Relaxed point defects in GeGa2Te2 (P-3m1)

Each is one defect in a periodic cell, named by the atoms that it adds and removes. Nearby atoms may have rearranged, and its site needn't be the most stable one. Unless it was free, the lattice is the bulk crystal's, which may come from another functional.

One Ga vacancy (Ga71Ge36Te72, charge -1), relaxed in r2SCAN+rVV10:
179
Lattice="12.1715 0 0 6.0858 10.5409 0 0 0 40.3768" pbc="T T T"
Ge 0.014 0.012 1.231
Ge 4.071 0.012 1.231
Ge 8.128 0.012 1.232
Ge 2.043 3.526 1.232
Ge 6.1 3.526 1.231
Ge 10.157 3.526 1.231
Ge 4.071 7.039 1.231
Ge 8.129 7.039 1.231
Ge 12.185 7.039 1.232
Ge 4.076 2.358 2.032
Ge 8.132 2.358 2.033
Ge 12.19 2.358 2.033
Ge 6.104 5.872 2.032
Ge 10.161 5.871 2.033
Ge 14.218 5.872 2.033
Ge 8.133 9.385 2.033
Ge 12.19 9.385 2.033
Ge 16.247 9.385 2.033
Ga 4.073 2.357 4.463
Ga 8.128 2.356 4.463
Ga 12.187 2.356 4.464
Ga 6.101 5.869 4.463
Ga 10.158 5.87 4.464
Ga 14.215 5.87 4.463
Ga 8.129 9.383 4.464
Ga 12.187 9.383 4.464
Ga 16.244 9.384 4.463
Te 2.043 1.183 5.726
Te 6.098 1.182 5.727
Te 10.155 1.183 5.726
Te 4.07 4.697 5.726
Te 8.127 4.696 5.726
Te 12.184 4.696 5.727
Te 6.097 8.209 5.726
Te 10.155 8.21 5.726
Te 14.214 8.21 5.727
Te 4.046 2.332 9.32
Te 8.107 2.334 9.315
Te 12.164 2.332 9.308
Te 6.079 5.848 9.316
Te 10.133 5.847 9.318
Te 14.192 5.848 9.323
Te 8.105 9.362 9.307
Te 12.162 9.361 9.323
Te 16.223 9.363 9.307
Ga 2.013 1.157 10.593
Ga 6.076 1.164 10.596
Ga 10.137 1.159 10.59
Ga 4.05 4.674 10.596
Ga 8.103 4.673 10.595
Ga 12.16 4.669 10.593
Ga 6.076 8.193 10.59
Ga 10.127 8.19 10.594
Ga 14.196 8.192 10.593
Ga 2.006 1.154 13.022
Ga 6.076 1.161 13.023
Ga 10.146 1.155 13.019
Ga 4.047 4.676 13.024
Ga 8.102 4.676 13.023
Ga 12.161 4.663 13.02
Ga 6.077 8.202 13.019
Ga 10.121 8.193 13.021
Ga 14.201 8.194 13.02
Te 4.036 2.327 14.279
Te 8.117 2.327 14.278
Te 12.161 2.329 14.304
Te 10.135 5.847 14.274
Te 14.186 5.848 14.275
Te 6.075 5.862 14.282
Te 8.1 9.362 14.304
Te 12.161 9.355 14.273
Te 16.223 9.362 14.302
Te 6.089 1.184 17.634
Te 4.076 4.68 17.636
Te 8.087 4.67 17.638
Te 12.163 4.688 17.786
Te 10.141 8.183 17.778
Te 14.187 8.186 17.758
Te 1.887 1.085 18.149
Te 10.298 1.064 18.223
Te 6.074 8.395 18.235
Ga 6.076 3.503 18.94
Ga 4.122 0.021 18.997
Ga 8.03 0.005 19.012
Ga 2.087 3.553 18.998
Ga 10.067 3.57 19.014
Ga 4.024 6.946 19.015
Ga 8.129 6.93 19.015
Ga 12.167 7.024 19.037
Ga 18.245 10.534 20.199
Ga 6.089 3.516 21.375
Ga 10.128 3.608 21.415
Ga 14.233 3.589 21.4
Ga 8.192 6.97 21.417
Ga 16.166 6.976 21.417
Ga 10.219 10.534 21.4
Ga 14.127 10.522 21.416
Ga 12.18 7.036 21.475
Te 12.182 2.145 22.181
Te 7.954 9.475 22.194
Te 16.368 9.453 22.245
Te 8.109 2.355 22.642
Te 6.091 5.85 22.633
Te 4.071 2.352 22.655
Te 10.172 5.869 22.787
Te 14.178 5.856 22.781
Te 12.165 9.356 22.776
Te 2.035 1.179 26.079
Te 6.099 1.189 26.116
Te 10.161 1.181 26.081
Te 4.076 4.694 26.117
Te 8.124 4.695 26.117
Te 12.186 4.68 26.113
Te 6.1 8.217 26.083
Te 10.142 8.22 26.111
Te 14.226 8.219 26.109
Ga 4.056 2.346 27.365
Ga 8.141 2.348 27.368
Ga 12.185 2.337 27.368
Ga 6.1 5.883 27.369
Ga 10.158 5.87 27.364
Ga 14.215 5.869 27.364
Ga 8.113 9.391 27.368
Ga 12.185 9.383 27.364
Ga 16.256 9.391 27.366
Ga 4.066 2.354 29.792
Ga 8.132 2.355 29.795
Ga 12.186 2.35 29.796
Ga 6.1 5.877 29.796
Ga 10.158 5.871 29.791
Ga 14.209 5.872 29.792
Ga 8.124 9.388 29.797
Ga 12.184 9.381 29.791
Ga 16.247 9.387 29.795
Te 2.042 1.184 31.081
Te 6.097 1.182 31.066
Te 10.157 1.184 31.079
Te 4.068 4.698 31.066
Te 8.128 4.699 31.069
Te 12.182 4.695 31.07
Te 6.099 8.214 31.081
Te 10.154 8.21 31.07
Te 14.214 8.213 31.069
Te 4.045 2.331 34.656
Te 8.101 2.33 34.656
Te 12.159 2.33 34.656
Te 6.074 5.844 34.656
Te 10.131 5.844 34.655
Te 14.187 5.844 34.655
Te 8.102 9.357 34.656
Te 12.159 9.357 34.655
Te 16.217 9.357 34.656
Ga 2.014 1.156 35.918
Ga 6.07 1.156 35.918
Ga 10.128 1.157 35.918
Ga 4.042 4.671 35.918
Ga 8.1 4.67 35.918
Ga 12.157 4.67 35.919
Ga 6.071 8.184 35.919
Ga 10.128 8.184 35.919
Ga 14.185 8.184 35.918
Ge 2.011 1.156 38.349
Ge 6.068 1.156 38.349
Ge 10.125 1.156 38.349
Ge 4.039 4.669 38.349
Ge 8.097 4.669 38.349
Ge 12.154 4.669 38.349
Ge 6.068 8.183 38.349
Ge 10.125 8.183 38.35
Ge 14.182 8.183 38.349
Ge 6.072 3.502 39.151
Ge 10.13 3.501 39.151
Ge 14.187 3.501 39.152
Ge 8.101 7.015 39.151
Ge 12.158 7.015 39.152
Ge 16.215 7.015 39.151
Ge 10.13 10.529 39.151
Ge 14.187 10.529 39.152
Ge 18.244 10.529 39.152

One Ge vacancy (Ga72Ge35Te72, charge -2), relaxed in r2SCAN+rVV10:
179
Lattice="12.1715 0 0 6.0858 10.5409 0 0 0 40.3768" pbc="T T T"
Ge 18.228 10.525 0.048
Ge 6.095 3.524 1.214
Ge 10.173 3.523 1.219
Ge 14.174 3.512 1.208
Ge 12.154 7.023 1.232
Ge 16.179 7.045 1.222
Ge 8.132 7.052 1.216
Ge 10.129 10.526 1.207
Ge 14.186 10.502 1.221
Ge 12.177 2.147 1.709
Ge 7.951 9.476 1.709
Ge 16.366 9.458 1.75
Ge 4.059 2.349 1.97
Ge 8.131 2.336 1.963
Ge 14.186 5.844 2.008
Ge 6.08 5.885 1.963
Ge 10.13 5.854 2.008
Ge 12.152 9.371 2.011
Ga 12.18 2.236 4.181
Ga 8.027 9.435 4.181
Ga 16.276 9.406 4.2
Ga 4.08 2.362 4.393
Ga 8.131 2.359 4.389
Ga 6.099 5.876 4.389
Ga 10.157 5.873 4.416
Ga 14.199 5.86 4.416
Ga 12.169 9.382 4.42
Te 2.021 1.169 5.581
Te 10.175 1.154 5.584
Te 12.173 4.588 5.569
Te 6.081 8.249 5.583
Te 14.247 8.231 5.605
Te 10.059 8.255 5.576
Te 6.102 1.188 5.678
Te 4.069 4.701 5.675
Te 8.119 4.696 5.671
Te 4.051 2.336 9.186
Te 8.113 2.336 9.186
Te 12.167 2.335 9.184
Te 6.082 5.853 9.186
Te 10.142 5.852 9.18
Te 14.191 5.851 9.177
Te 8.109 9.367 9.183
Te 12.165 9.361 9.178
Te 16.225 9.366 9.183
Ga 6.08 1.161 10.444
Ga 4.048 4.68 10.442
Ga 8.111 4.679 10.443
Ga 12.165 4.676 10.446
Ga 6.081 8.194 10.45
Ga 10.135 8.191 10.446
Ga 14.194 8.191 10.443
Ga 2.021 1.163 10.453
Ga 10.139 1.163 10.453
Ga 2.013 1.155 12.883
Ga 6.071 1.154 12.873
Ga 10.131 1.153 12.882
Ga 4.042 4.671 12.871
Ga 8.103 4.67 12.872
Ga 12.158 4.669 12.876
Ga 6.072 8.184 12.879
Ga 10.129 8.182 12.875
Ga 14.186 8.182 12.873
Te 4.045 2.33 14.152
Te 8.101 2.329 14.152
Te 12.158 2.331 14.162
Te 6.074 5.84 14.151
Te 10.131 5.843 14.155
Te 14.187 5.842 14.154
Te 8.103 9.353 14.158
Te 12.158 9.355 14.153
Te 16.214 9.352 14.16
Te 2.026 1.165 17.716
Te 6.083 1.169 17.712
Te 10.135 1.165 17.713
Te 4.053 4.681 17.712
Te 8.108 4.678 17.71
Te 12.168 4.681 17.716
Te 6.081 8.192 17.712
Te 10.136 8.192 17.716
Te 14.198 8.191 17.713
Ga 6.078 3.507 18.981
Ga 10.135 3.506 18.98
Ga 14.195 3.506 18.982
Ga 4.051 7.018 18.982
Ga 8.105 7.017 18.982
Ga 12.165 7.021 18.983
Ga 10.139 10.533 18.981
Ga 14.191 10.531 18.98
Ga 18.249 10.533 18.98
Ga 0.008 0.01 21.396
Ga 4.065 0.008 21.396
Ga 8.12 0.009 21.395
Ga 2.035 3.523 21.397
Ga 6.092 3.522 21.397
Ga 10.152 3.523 21.396
Ga 4.064 7.036 21.397
Ga 8.124 7.038 21.397
Ga 12.177 7.036 21.398
Te 4.059 2.347 22.664
Te 8.12 2.35 22.663
Te 12.177 2.348 22.667
Te 6.092 5.862 22.662
Te 10.148 5.861 22.666
Te 14.203 5.862 22.665
Te 8.118 9.378 22.666
Te 12.176 9.376 22.665
Te 16.232 9.377 22.663
Te 2.043 1.188 26.216
Te 6.1 1.186 26.222
Te 10.156 1.188 26.216
Te 4.071 4.701 26.221
Te 8.127 4.699 26.22
Te 12.183 4.701 26.227
Te 6.099 8.212 26.213
Te 10.156 8.212 26.225
Te 14.212 8.212 26.223
Ga 4.072 2.359 27.5
Ga 8.129 2.359 27.5
Ga 12.186 2.357 27.499
Ga 6.101 5.873 27.499
Ga 10.153 5.871 27.506
Ga 14.216 5.871 27.505
Ga 8.126 9.388 27.495
Ga 12.186 9.386 27.504
Ga 16.244 9.387 27.493
Ga 12.177 2.346 29.927
Ga 4.063 2.35 29.93
Ga 8.123 2.35 29.929
Ga 6.092 5.865 29.928
Ga 10.147 5.862 29.934
Ga 14.209 5.862 29.934
Ga 8.118 9.38 29.924
Ga 12.177 9.379 29.932
Ga 16.238 9.38 29.922
Te 2.033 1.176 31.193
Te 6.092 1.179 31.196
Te 10.148 1.174 31.194
Te 4.065 4.69 31.198
Te 8.116 4.689 31.197
Te 12.176 4.688 31.191
Te 6.09 8.206 31.192
Te 10.144 8.206 31.191
Te 14.208 8.207 31.19
Te 4.026 2.316 34.748
Te 10.137 5.844 34.697
Te 14.187 5.839 34.694
Te 12.157 9.35 34.691
Te 8.209 2.283 34.799
Te 12.183 2.29 34.787
Te 6.089 5.96 34.805
Te 8.084 9.391 34.786
Te 16.236 9.373 34.794
Ga 6.093 1.159 35.941
Ga 4.063 4.682 35.946
Ga 8.101 4.666 35.953
Ga 12.157 4.663 35.978
Ga 10.125 8.181 35.978
Ga 14.179 8.176 35.978
Ga 2 1.145 36.17
Ga 10.243 1.106 36.198
Ga 6.082 8.313 36.197
Ge 6.1 1.167 38.351
Ge 4.069 4.689 38.357
Ge 8.124 4.686 38.362
Ge 12.178 4.652 38.403
Ge 10.122 8.205 38.402
Ge 14.194 8.182 38.4
Ge 1.86 1.066 38.617
Ge 10.311 1.059 38.674
Ge 6.077 8.403 38.674
Ge 4.057 0.044 39.135
Ge 8.124 0.009 39.149
Ge 2.076 3.481 39.138
Ge 6.101 3.514 39.134
Ge 8.081 7.019 39.147
Ge 10.124 3.488 39.15
Ge 4.083 7.022 39.152
Ge 12.155 7.011 39.153

One Ge vacancy (Ga72Ge35Te72, charge -1, atomic moments summing to 0.6 μB), relaxed in r2SCAN+rVV10:
179
Lattice="12.1715 0 0 6.0858 10.5409 0 0 0 40.3768" pbc="T T T"
Ge 18.236 10.527 0.068
Ge 4.058 0.007 1.21
Ge 6.107 3.531 1.208
Ge 10.177 3.535 1.22
Ge 14.194 3.516 1.216
Ge 8.15 7.047 1.213
Ge 12.179 7.033 1.237
Ge 16.219 7.041 1.218
Ge 14.202 10.534 1.219
Ge 12.179 2.147 1.717
Ge 7.962 9.472 1.72
Ge 16.363 9.452 1.777
Ge 4.076 2.362 1.977
Ge 8.138 2.356 1.977
Ge 6.104 5.879 1.975
Ge 10.155 5.865 2.015
Ge 14.201 5.857 2.012
Ge 12.169 9.373 2.014
Ga 12.181 2.24 4.195
Ga 8.03 9.437 4.198
Ga 16.291 9.414 4.242
Ga 4.083 2.364 4.401
Ga 8.124 2.366 4.404
Ga 6.105 5.866 4.403
Ga 10.159 5.872 4.428
Ga 14.223 5.855 4.426
Ga 12.177 9.4 4.428
Te 2.025 1.175 5.59
Te 10.171 1.167 5.6
Te 12.186 4.59 5.559
Te 6.091 8.239 5.599
Te 14.256 8.235 5.594
Te 10.068 8.264 5.565
Te 6.1 1.195 5.692
Te 4.08 4.695 5.691
Te 8.126 4.699 5.687
Te 4.043 2.332 9.208
Te 8.109 2.33 9.209
Te 12.162 2.33 9.208
Te 14.187 5.85 9.203
Te 6.078 5.853 9.208
Te 10.137 5.851 9.203
Te 8.101 9.362 9.207
Te 12.161 9.357 9.202
Te 16.222 9.363 9.207
Ga 2.016 1.159 10.479
Ga 6.074 1.158 10.467
Ga 10.135 1.16 10.48
Ga 4.045 4.677 10.467
Ga 8.106 4.675 10.469
Ga 12.16 4.673 10.473
Ga 6.075 8.191 10.48
Ga 10.13 8.191 10.473
Ga 14.191 8.19 10.472
Ga 2.014 1.158 12.905
Ga 6.075 1.155 12.895
Ga 10.132 1.157 12.907
Ga 4.041 4.674 12.894
Ga 8.102 4.674 12.896
Ga 12.16 4.673 12.9
Ga 6.072 8.187 12.907
Ga 10.131 8.185 12.901
Ga 14.187 8.184 12.9
Te 4.049 2.332 14.169
Te 8.1 2.333 14.172
Te 12.159 2.334 14.181
Te 6.071 5.841 14.172
Te 10.13 5.843 14.176
Te 14.189 5.843 14.178
Te 8.104 9.357 14.18
Te 12.16 9.358 14.176
Te 16.213 9.357 14.18
Te 2.027 1.169 17.719
Te 6.08 1.169 17.72
Te 10.138 1.166 17.724
Te 4.053 4.68 17.72
Te 8.111 4.682 17.718
Te 12.167 4.683 17.722
Te 6.081 8.195 17.722
Te 10.139 8.193 17.722
Te 14.197 8.195 17.719
Ga 6.08 3.508 18.981
Ga 10.135 3.507 18.982
Ga 14.193 3.508 18.983
Ga 8.107 7.02 18.982
Ga 12.166 7.022 18.983
Ga 16.221 7.019 18.982
Ga 10.136 10.533 18.983
Ga 14.191 10.534 18.982
Ga 18.253 10.535 18.982
Ga 0.004 0.007 21.395
Ga 4.065 0.007 21.396
Ga 8.123 0.01 21.395
Ga 2.036 3.523 21.395
Ga 6.091 3.52 21.394
Ga 10.151 3.52 21.395
Ga 4.066 7.035 21.395
Ga 8.121 7.036 21.395
Ga 12.177 7.034 21.396
Te 4.06 2.346 22.657
Te 8.118 2.349 22.656
Te 12.177 2.346 22.657
Te 6.091 5.859 22.655
Te 10.144 5.859 22.657
Te 14.205 5.863 22.656
Te 8.117 9.377 22.656
Te 12.179 9.374 22.654
Te 16.231 9.373 22.659
Te 2.045 1.186 26.193
Te 6.098 1.184 26.2
Te 10.155 1.184 26.194
Te 4.07 4.698 26.2
Te 8.128 4.698 26.2
Te 12.185 4.701 26.204
Te 6.099 8.209 26.194
Te 10.158 8.212 26.204
Te 14.21 8.21 26.206
Ga 4.071 2.357 27.476
Ga 8.128 2.356 27.474
Ga 12.186 2.354 27.468
Ga 6.099 5.87 27.475
Ga 10.155 5.87 27.479
Ga 14.216 5.868 27.481
Ga 8.126 9.386 27.469
Ga 12.184 9.387 27.481
Ga 16.244 9.384 27.47
Ga 4.068 2.353 29.904
Ga 8.128 2.352 29.902
Ga 12.183 2.351 29.894
Ga 6.098 5.869 29.903
Ga 10.153 5.866 29.906
Ga 14.213 5.865 29.908
Ga 8.123 9.382 29.895
Ga 12.184 9.383 29.908
Ga 16.242 9.382 29.896
Te 2.036 1.18 31.167
Te 6.097 1.185 31.173
Te 10.157 1.179 31.167
Te 4.071 4.694 31.173
Te 8.122 4.692 31.172
Te 12.181 4.689 31.168
Te 6.096 8.211 31.167
Te 10.149 8.21 31.166
Te 14.215 8.21 31.168
Te 10.131 5.839 34.682
Te 14.175 5.844 34.679
Te 12.158 9.344 34.679
Te 4.01 2.309 34.758
Te 8.196 2.274 34.809
Te 12.167 2.298 34.77
Te 6.073 5.957 34.814
Te 8.087 9.371 34.769
Te 16.235 9.367 34.785
Ga 6.08 1.143 35.934
Ga 4.036 4.683 35.937
Ga 8.097 4.668 35.941
Ga 12.151 4.671 35.966
Ga 10.132 8.171 35.964
Ga 14.176 8.175 35.967
Ga 1.978 1.13 36.12
Ga 10.233 1.102 36.182
Ga 6.078 8.307 36.186
Ge 6.083 1.168 38.348
Ge 4.052 4.677 38.351
Ge 8.1 4.675 38.354
Ge 12.148 4.659 38.394
Ge 10.117 8.179 38.391
Ge 14.179 8.175 38.391
Ge 1.872 1.074 38.586
Ge 10.318 1.048 38.664
Ge 6.069 8.421 38.668
Ge 4.044 0.003 39.143
Ge 2.03 3.49 39.146
Ge 6.075 3.505 39.132
Ge 10.103 3.481 39.149
Ge 4.062 7.019 39.148
Ge 8.067 7.008 39.142
Ge 12.148 7.006 39.162
Ge 14.197 10.531 39.151

One Te vacancy (Ga72Ge36Te71, charge -2), loosely relaxed in r2SCAN+rVV10:
179
Lattice="12.1715 0 0 6.0858 10.5409 0 0 0 40.3768" pbc="T T T"
Ge 0.027 0.001 1.262
Ge 2.056 3.511 1.264
Ge 6.113 3.511 1.26
Ge 10.172 3.509 1.261
Ge 4.085 7.024 1.259
Ge 8.14 7.023 1.262
Ge 12.198 7.023 1.26
Ge 10.169 10.538 1.26
Ge 14.227 10.538 1.256
Ge 4.09 2.343 2.068
Ge 8.146 2.342 2.061
Ge 12.204 2.344 2.078
Ge 6.116 5.856 2.07
Ge 10.174 5.856 2.066
Ge 14.232 5.858 2.068
Ge 8.145 9.369 2.065
Ge 12.203 9.37 2.065
Ge 16.26 9.37 2.061
Ga 4.093 2.344 4.506
Ga 8.144 2.342 4.497
Ga 12.201 2.345 4.518
Ga 6.113 5.856 4.509
Ga 10.168 5.858 4.503
Ga 14.232 5.862 4.506
Ga 8.143 9.368 4.502
Ga 12.205 9.373 4.503
Ga 16.257 9.373 4.497
Te 2.064 1.166 5.76
Te 6.12 1.171 5.768
Te 10.164 1.168 5.765
Te 4.082 4.684 5.771
Te 8.14 4.679 5.765
Te 12.197 4.695 5.762
Te 6.109 8.2 5.764
Te 10.173 8.201 5.765
Te 14.232 8.204 5.768
Te 12.214 2.347 9.118
Te 4.083 2.283 9.334
Te 6.018 5.807 9.333
Te 10.057 5.837 9.309
Te 14.171 5.886 9.339
Te 8.071 9.28 9.3
Te 12.173 9.354 9.339
Te 8.18 2.292 9.486
Te 16.231 9.439 9.49
Ga 1.968 1.13 10.553
Ga 3.987 4.631 10.585
Ga 12.118 4.621 10.564
Ga 8.048 4.683 10.649
Ga 6.065 8.127 10.648
Ga 10.125 8.171 10.557
Ga 6.088 1.138 10.659
Ga 14.189 8.195 10.661
Ga 10.34 1.277 10.789
Ga 1.515 1.032 12.999
Ga 11.82 4.277 13.02
Ga 3.881 4.568 13.012
Ga 10.115 8.16 12.974
Ga 6.06 1.159 13.092
Ga 11.197 1.757 13.087
Ga 7.98 4.638 13.084
Ga 5.992 8.087 13.084
Ga 14.19 8.155 13.095
Te 3.786 2.21 14.188
Te 8.232 2.286 14.217
Te 13.968 5.669 14.19
Te 10.028 5.857 14.245
Te 8.075 9.249 14.242
Te 16.247 9.484 14.205
Te 5.897 5.736 14.305
Te 12.118 9.324 14.287
Te 1.984 1.159 17.631
Te 6.06 1.169 17.608
Te 10.143 1.17 17.627
Te 12.138 4.649 17.628
Te 4.02 4.66 17.638
Te 8.086 4.672 17.642
Te 6.062 8.179 17.646
Te 14.188 8.175 17.607
Te 10.122 8.184 17.657
Ga 14.181 10.526 18.845
Ga 6.056 3.497 18.881
Ga 10.111 3.499 18.895
Ga 14.165 3.493 18.89
Ga 8.088 7.009 18.897
Ga 12.162 7.003 18.872
Ga 16.202 7.005 18.881
Ga 10.119 10.539 18.873
Ga 18.23 10.519 18.897
Ga 4.043 0.009 21.291
Ga 8.111 0.003 21.267
Ga 6.075 3.513 21.298
Ga 10.132 3.516 21.308
Ga 14.185 3.512 21.305
Ga 8.111 7.033 21.31
Ga 12.168 7.017 21.29
Ga 16.221 7.026 21.298
Ga 18.248 10.536 21.31
Te 12.166 9.37 22.543
Te 4.044 2.343 22.576
Te 8.1 2.332 22.567
Te 12.157 2.337 22.581
Te 6.076 5.853 22.574
Te 10.138 5.857 22.581
Te 14.191 5.854 22.577
Te 8.109 9.374 22.584
Te 16.207 9.368 22.569
Te 2.044 1.239 26.106
Te 6.101 1.237 26.104
Te 10.159 1.237 26.107
Te 4.072 4.749 26.106
Te 8.13 4.749 26.108
Te 12.19 4.75 26.108
Te 6.102 8.264 26.104
Te 10.16 8.265 26.105
Te 14.215 8.264 26.103
Ga 4.075 2.408 27.375
Ga 8.129 2.407 27.374
Ga 12.188 2.408 27.376
Ga 6.102 5.922 27.372
Ga 10.161 5.922 27.373
Ga 14.218 5.923 27.375
Ga 8.131 9.436 27.37
Ga 12.189 9.437 27.372
Ga 16.244 9.434 27.371
Ga 4.076 2.408 29.803
Ga 8.132 2.407 29.802
Ga 12.19 2.408 29.805
Ga 6.106 5.921 29.8
Ga 10.162 5.921 29.802
Ga 14.218 5.922 29.804
Ga 8.134 9.435 29.799
Ga 12.191 9.435 29.801
Ga 16.247 9.435 29.799
Te 2.046 1.234 31.08
Te 6.104 1.235 31.08
Te 10.16 1.235 31.079
Te 8.133 4.749 31.079
Te 4.077 4.751 31.08
Te 12.188 4.75 31.083
Te 6.104 8.264 31.076
Te 10.161 8.263 31.078
Te 14.219 8.264 31.08
Te 4.058 2.327 34.668
Te 8.113 2.327 34.668
Te 12.172 2.328 34.666
Te 6.086 5.838 34.676
Te 10.143 5.838 34.67
Te 14.202 5.839 34.672
Te 16.228 9.349 34.67
Te 8.116 9.351 34.671
Te 12.171 9.351 34.672
Ga 2.027 1.153 35.937
Ga 6.085 1.153 35.938
Ga 10.142 1.152 35.935
Ga 4.056 4.664 35.943
Ga 8.115 4.664 35.943
Ga 12.171 4.666 35.94
Ga 6.085 8.18 35.942
Ga 10.141 8.177 35.943
Ga 14.199 8.179 35.942
Ge 2.03 1.15 38.37
Ge 6.087 1.148 38.37
Ge 10.145 1.15 38.368
Ge 4.059 4.661 38.374
Ge 8.118 4.661 38.374
Ge 12.175 4.662 38.372
Ge 6.088 8.178 38.373
Ge 10.144 8.175 38.374
Ge 14.203 8.175 38.373
Ge 2.035 3.494 39.181
Ge 6.093 3.493 39.178
Ge 10.152 3.494 39.178
Ge 4.065 7.006 39.177
Ge 8.12 7.007 39.18
Ge 12.178 7.008 39.178
Ge 6.092 10.525 39.179
Ge 10.149 10.522 39.177
Ge 14.207 10.522 39.174

One Te vacancy (Ga72Ge36Te71, charge -1, atomic moments summing to 0.6 μB), relaxed in r2SCAN+rVV10:
179
Lattice="12.1715 0 0 6.0858 10.5409 0 0 0 40.3768" pbc="T T T"
Ge 0.026 0.007 1.264
Ge 4.085 0.004 1.261
Ge 8.14 0.005 1.259
Ge 2.054 3.517 1.263
Ge 6.113 3.52 1.259
Ge 10.17 3.519 1.263
Ge 4.084 7.031 1.259
Ge 8.139 7.032 1.258
Ge 12.197 7.033 1.262
Ge 4.09 2.351 2.061
Ge 8.144 2.35 2.059
Ge 12.202 2.351 2.072
Ge 6.116 5.864 2.065
Ge 10.171 5.865 2.062
Ge 14.231 5.865 2.06
Ge 8.146 9.376 2.061
Ge 12.203 9.378 2.067
Ge 16.259 9.377 2.059
Ga 4.093 2.349 4.494
Ga 12.2 2.35 4.508
Ga 8.141 2.35 4.492
Ga 6.113 5.861 4.5
Ga 10.168 5.864 4.495
Ga 14.232 5.868 4.493
Ga 8.142 9.373 4.494
Ga 12.203 9.377 4.502
Ga 16.258 9.374 4.492
Te 2.065 1.172 5.751
Te 6.117 1.179 5.762
Te 10.162 1.173 5.753
Te 4.081 4.688 5.76
Te 8.141 4.688 5.76
Te 12.2 4.702 5.751
Te 6.111 8.204 5.76
Te 10.169 8.204 5.759
Te 14.231 8.205 5.762
Te 12.183 2.333 9.079
Te 6.033 5.811 9.315
Te 10.079 5.827 9.34
Te 8.072 9.305 9.332
Te 12.163 9.347 9.336
Te 4.048 2.286 9.367
Te 8.143 2.299 9.435
Te 14.157 5.85 9.369
Te 16.222 9.397 9.438
Ga 1.914 1.158 10.539
Ga 12.116 4.564 10.546
Ga 6.078 1.13 10.646
Ga 4.017 4.646 10.597
Ga 8.045 4.673 10.639
Ga 6.058 8.123 10.639
Ga 10.126 8.173 10.583
Ga 14.178 8.187 10.646
Ga 10.285 1.24 10.696
Ga 1.567 1.123 12.993
Ga 10.985 1.636 13.05
Ga 11.913 4.278 13.002
Ga 3.949 4.611 13.017
Ga 10.123 8.173 13.001
Ga 6.091 1.152 13.074
Ga 8.013 4.654 13.069
Ga 6.02 8.111 13.069
Ga 14.196 8.192 13.072
Te 3.828 2.25 14.191
Te 8.28 2.295 14.208
Te 14.016 5.69 14.184
Te 10.08 5.825 14.238
Te 8.068 9.315 14.241
Te 16.275 9.52 14.202
Te 5.957 5.772 14.324
Te 12.139 9.339 14.303
Te 1.981 1.166 17.642
Te 6.059 1.172 17.624
Te 12.138 4.65 17.64
Te 6.058 8.193 17.65
Te 14.187 8.18 17.624
Te 10.14 1.171 17.65
Te 4.02 4.665 17.652
Te 8.09 4.67 17.652
Te 10.112 8.183 17.654
Ga 6.056 3.501 18.894
Ga 10.112 3.501 18.916
Ga 14.164 3.497 18.911
Ga 8.078 7.01 18.9
Ga 12.153 7.006 18.877
Ga 16.203 7.011 18.893
Ga 10.113 10.536 18.878
Ga 14.177 10.53 18.868
Ga 18.231 10.525 18.918
Ga 4.039 0.007 21.295
Ga 8.111 0.004 21.286
Ga 12.159 0.002 21.328
Ga 6.071 3.518 21.307
Ga 10.13 3.517 21.326
Ga 14.183 3.513 21.323
Ga 8.106 7.029 21.313
Ga 12.163 7.02 21.294
Ga 16.215 7.026 21.307
Te 12.162 9.37 22.542
Te 4.044 2.339 22.575
Te 8.094 2.337 22.571
Te 12.156 2.343 22.593
Te 6.073 5.858 22.575
Te 10.136 5.86 22.581
Te 14.184 5.858 22.578
Te 8.106 9.369 22.58
Te 16.209 9.365 22.575
Te 2.046 1.224 26.1
Te 6.102 1.22 26.102
Te 10.16 1.222 26.101
Te 4.075 4.736 26.103
Te 8.134 4.735 26.101
Te 12.189 4.735 26.101
Te 14.217 8.25 26.103
Te 6.106 8.253 26.1
Te 10.162 8.25 26.1
Ga 4.075 2.394 27.369
Ga 8.132 2.393 27.368
Ga 12.19 2.394 27.369
Ga 6.106 5.91 27.366
Ga 10.163 5.909 27.368
Ga 14.218 5.908 27.368
Ga 8.136 9.424 27.368
Ga 12.189 9.421 27.371
Ga 16.248 9.422 27.368
Ga 4.076 2.392 29.796
Ga 8.131 2.391 29.796
Ga 12.189 2.392 29.796
Ga 6.104 5.905 29.794
Ga 10.161 5.905 29.796
Ga 14.22 5.906 29.796
Ga 8.132 9.418 29.796
Ga 12.191 9.42 29.798
Ga 16.246 9.417 29.796
Te 2.046 1.219 31.069
Te 6.103 1.22 31.072
Te 10.159 1.218 31.068
Te 4.075 4.733 31.071
Te 8.13 4.733 31.069
Te 12.19 4.734 31.069
Te 6.102 8.245 31.07
Te 10.161 8.246 31.07
Te 14.217 8.245 31.072
Te 4.055 2.325 34.684
Te 8.113 2.325 34.684
Te 12.171 2.326 34.687
Te 6.085 5.839 34.685
Te 10.142 5.839 34.683
Te 14.198 5.838 34.683
Te 8.113 9.352 34.683
Te 12.17 9.352 34.682
Te 16.226 9.353 34.685
Ga 6.082 1.151 35.949
Ga 8.112 4.665 35.95
Ga 10.14 8.179 35.949
Ga 14.196 8.178 35.95
Ga 2.026 1.151 35.952
Ga 10.14 1.152 35.952
Ga 4.054 4.665 35.95
Ga 12.168 4.666 35.952
Ga 6.082 8.18 35.951
Ge 2.028 1.154 38.381
Ge 6.085 1.154 38.379
Ge 10.143 1.155 38.381
Ge 4.056 4.667 38.379
Ge 8.114 4.667 38.379
Ge 12.171 4.668 38.381
Ge 6.085 8.182 38.38
Ge 10.142 8.181 38.379
Ge 14.199 8.181 38.379
Ge 2.032 3.5 39.182
Ge 6.089 3.5 39.179
Ge 10.148 3.5 39.182
Ge 4.061 7.013 39.179
Ge 8.118 7.013 39.179
Ge 12.175 7.015 39.181
Ge 6.09 10.528 39.183
Ge 10.148 10.527 39.181
Ge 14.204 10.527 39.179
